Relaxed structures: Fm-3m YSe(100) on Pnma Bi2S3(100)

8 cells of YSe(100) on 3 of Bi2S3(100), with [010] along [001]; the film is strained by +4.1% and −3.3% in the plane and +0.1% along its normal. The learned potential PET-MAD placed the film on the substrate, for up to three pairs of terminations. DFT then relaxed up to 6 Å on each side of the interface, with the rest of the substrate held and the rest of the film rigid, and the same atoms of each slab alone.

The interface (48 Bi, 72 S, 40 Se and 40 Y atoms), relaxed in r2SCAN+rVV10:
200
Lattice="0 11.1017 0 -11.9586 0 0 0 0 50.4" pbc="T T F"
S -10.97 2.112 6.889
S -6.983 2.112 6.889
S -2.997 2.112 6.889
Bi -8.978 0.486 7.648
Bi -4.991 0.486 7.648
Bi -1.005 0.486 7.648
S -8.979 5.05 7.847
S -4.992 5.05 7.847
S -1.006 5.05 7.847
S -10.969 9.658 8.868
S -6.982 9.658 8.868
S -2.996 9.658 8.868
Bi -10.972 3.841 9.061
Bi -6.985 3.841 9.061
Bi -2.999 3.841 9.061
Bi -8.975 7.551 9.636
Bi -4.989 7.551 9.636
Bi -1.002 7.551 9.636
S -8.977 1.465 9.992
S -4.99 1.465 9.992
S -1.004 1.465 9.992
S -10.97 6.193 10.817
S -6.983 6.193 10.817
S -2.997 6.193 10.817
Bi -10.969 10.809 11.222
Bi -6.982 10.809 11.222
Bi -2.996 10.809 11.222
S -8.975 9.006 11.867
S -4.989 9.006 11.867
S -1.002 9.006 11.867
S -10.962 3.408 12.681
S -6.976 3.408 12.681
S -2.99 3.408 12.681
Bi -8.969 5.189 13.294
Bi -4.983 5.189 13.294
Bi -0.997 5.189 13.294
S -8.969 0.631 13.731
S -4.983 0.631 13.731
S -0.997 0.631 13.731
S -10.962 6.979 14.563
S -6.976 6.979 14.563
S -2.99 6.979 14.563
Bi -10.962 1.936 14.954
Bi -6.976 1.936 14.954
Bi -2.99 1.936 14.954
Bi -8.969 9.166 15.285
Bi -4.983 9.166 15.285
Bi -0.997 9.166 15.285
S -8.969 4.123 15.676
S -4.983 4.123 15.676
S -0.997 4.123 15.676
S -10.962 10.471 16.508
S -6.976 10.471 16.508
S -2.99 10.471 16.508
Bi -10.962 5.913 16.945
Bi -6.976 5.913 16.945
Bi -2.99 5.913 16.945
S -8.969 7.694 17.558
S -4.983 7.694 17.558
S -0.997 7.694 17.558
S -10.962 2.143 18.371
S -6.976 2.143 18.371
S -2.99 2.143 18.371
Bi -8.969 0.362 18.984
Bi -4.983 0.362 18.984
Bi -0.997 0.362 18.984
S -8.969 4.92 19.421
S -4.983 4.92 19.421
S -0.997 4.92 19.421
S -10.962 9.674 20.252
S -6.976 9.674 20.252
S -2.99 9.674 20.252
Bi -10.962 3.615 20.643
Bi -6.976 3.615 20.643
Bi -2.99 3.615 20.643
Bi -8.969 7.487 20.975
Bi -4.983 7.487 20.975
Bi -0.997 7.487 20.975
S -8.969 1.428 21.366
S -4.983 1.428 21.366
S -0.997 1.428 21.366
S -10.962 6.182 22.198
S -6.976 6.182 22.198
S -2.99 6.182 22.198
Bi -10.962 10.739 22.634
Bi -6.976 10.739 22.634
Bi -2.99 10.739 22.634
S -8.969 8.958 23.247
S -4.983 8.958 23.247
S -0.997 8.958 23.247
S -10.95 3.464 24.063
S -7.148 3.585 24.102
S -3.158 3.607 24.131
Bi -1.239 5.475 24.612
Bi -9.194 5.479 24.815
Bi -5.16 5.467 24.764
S -5.016 0.818 25.222
S -8.999 0.478 25.34
S -1.209 0.669 25.294
S -11.075 7.211 25.935
S -2.982 6.685 26.097
S -7.177 7.115 26.061
Bi -11.079 2.12 26.224
Bi -7.008 2.274 26.29
Bi -3.054 2.216 26.39
Bi -1.954 9.085 26.398
Bi -4.937 9.587 26.614
S -0.866 4.119 26.953
S -5.195 4.215 27.107
S -9.167 4.261 27.26
Bi -9.112 9.864 27.37
Bi -11.2 6.071 28.244
Bi -6.993 5.974 28.314
S -7.468 0.215 28.826
S -10.855 0.132 28.852
S -4.878 7.667 28.878
S -1.173 8.185 28.887
S -3.117 0.659 29.092
S -9.121 7.524 29.26
Bi -2.121 4.213 29.379
Y -5.133 10.229 29.701
Y -2.986 7.039 30.581
Y -9.123 1.131 30.717
Y -0.219 9.803 30.782
Y -3.046 1.593 31.482
Se -9.185 4.038 31.664
Se -6.055 1.379 31.751
Se -0.146 1.4 31.87
Y -0.182 4.256 31.899
Y -9.118 7.014 31.868
Se -6.271 7.027 31.924
Se -0.131 7.085 31.935
Se -3.041 9.694 31.856
Se -3.345 4.46 32.035
Se -9.462 9.823 31.983
Y -6.266 4.22 32.067
Se -3.184 1.413 34.619
Se -9.168 1.424 34.707
Y -6.171 1.418 34.669
Y -0.191 1.435 34.736
Y -9.177 4.201 34.659
Se -0.207 4.198 34.74
Y -6.233 6.948 34.72
Se -3.208 6.973 34.74
Se -6.192 9.743 34.71
Y -3.225 9.733 34.71
Se -0.235 9.752 34.736
Se -6.207 4.181 34.807
Y -3.216 4.189 34.816
Se -9.194 6.973 34.752
Y -0.194 6.963 34.763
Y -9.184 9.748 34.764
Y -9.189 1.428 37.627
Se -6.199 1.428 37.627
Y -3.209 1.428 37.627
Se -0.22 1.428 37.627
Se -9.189 4.204 37.627
Y -6.199 4.204 37.627
Se -3.209 4.204 37.627
Y -0.22 4.204 37.627
Y -9.189 6.979 37.627
Se -6.199 6.979 37.627
Y -3.209 6.979 37.627
Se -0.22 6.979 37.627
Se -9.189 9.754 37.627
Y -6.199 9.754 37.627
Se -3.209 9.754 37.627
Y -0.22 9.754 37.627
Se -9.19 1.428 40.415
Se -3.211 1.428 40.415
Se -6.2 4.204 40.415
Se -0.221 4.204 40.415
Se -9.19 6.979 40.415
Se -3.211 6.979 40.415
Se -6.2 9.755 40.415
Se -0.221 9.755 40.415
Y -6.202 1.427 40.56
Y -0.223 1.427 40.56
Y -9.192 4.203 40.56
Y -3.213 4.203 40.56
Y -6.202 6.978 40.56
Y -0.223 6.978 40.56
Y -9.192 9.754 40.56
Y -3.213 9.754 40.56
Y -9.195 1.431 43.133
Y -3.216 1.431 43.133
Y -6.206 4.207 43.133
Y -0.226 4.207 43.133
Y -9.195 6.982 43.133
Y -3.216 6.982 43.133
Y -6.206 9.757 43.133
Y -0.226 9.757 43.133
Se -6.205 1.431 43.54
Se -0.226 1.431 43.54
Se -9.195 4.206 43.54
Se -3.216 4.206 43.54
Se -6.205 6.981 43.54
Se -0.226 6.981 43.54
Se -9.195 9.757 43.54
Se -3.216 9.757 43.54

The strained slab of Fm-3m YSe(100) alone (40 Se and 40 Y atoms), relaxed in r2SCAN+rVV10:
80
Lattice="0 11.1017 0 -11.9586 0 0 0 0 25.6" pbc="T T F"
Se -6.192 1.488 6.834
Se -0.213 1.488 6.834
Se -9.183 4.264 6.834
Se -3.204 4.264 6.834
Se -6.191 7.039 6.835
Se -0.212 7.039 6.834
Se -9.183 9.815 6.835
Se -3.204 9.815 6.832
Y -9.182 1.489 7.273
Y -3.202 1.488 7.274
Y -6.194 4.264 7.274
Y -0.215 4.264 7.273
Y -9.181 7.039 7.273
Y -3.2 7.039 7.273
Y -6.192 9.815 7.273
Y -0.216 9.815 7.273
Y -6.19 1.487 9.817
Y -0.216 1.487 9.817
Y -9.177 4.263 9.817
Y -3.201 4.262 9.817
Y -6.193 7.038 9.818
Y -0.217 7.038 9.818
Y -9.177 9.813 9.818
Y -3.201 9.814 9.816
Se -9.182 1.487 10.015
Se -3.203 1.487 10.016
Se -6.19 4.263 10.015
Se -0.21 4.262 10.015
Se -9.184 7.038 10.015
Se -3.205 7.038 10.015
Se -6.19 9.814 10.016
Se -0.21 9.813 10.015
Y -9.179 1.486 12.808
Se -6.19 1.486 12.808
Y -3.2 1.486 12.808
Se -0.21 1.486 12.808
Se -9.179 4.262 12.808
Y -6.19 4.262 12.808
Se -3.2 4.262 12.808
Y -0.21 4.262 12.808
Y -9.179 7.037 12.808
Se -6.19 7.037 12.808
Y -3.2 7.037 12.808
Se -0.21 7.037 12.808
Se -9.179 9.813 12.808
Y -6.19 9.813 12.808
Se -3.2 9.813 12.808
Y -0.21 9.813 12.808
Se -9.181 1.487 15.596
Se -3.201 1.487 15.596
Se -6.191 4.262 15.596
Se -0.212 4.262 15.596
Se -9.181 7.037 15.596
Se -3.201 7.037 15.596
Se -6.191 9.813 15.596
Se -0.212 9.813 15.596
Y -6.193 1.485 15.74
Y -0.214 1.485 15.74
Y -9.183 4.261 15.74
Y -3.203 4.261 15.74
Y -6.193 7.036 15.74
Y -0.214 7.036 15.74
Y -9.183 9.812 15.74
Y -3.203 9.812 15.74
Y -9.186 1.489 18.314
Y -3.207 1.489 18.314
Y -6.196 4.265 18.314
Y -0.217 4.265 18.314
Y -9.186 7.04 18.314
Y -3.207 7.04 18.314
Y -6.196 9.816 18.314
Y -0.217 9.816 18.314
Se -6.196 1.489 18.72
Se -0.216 1.489 18.72
Se -9.185 4.264 18.72
Se -3.206 4.264 18.72
Se -6.196 7.04 18.72
Se -0.216 7.04 18.72
Se -9.185 9.815 18.72
Se -3.206 9.815 18.72
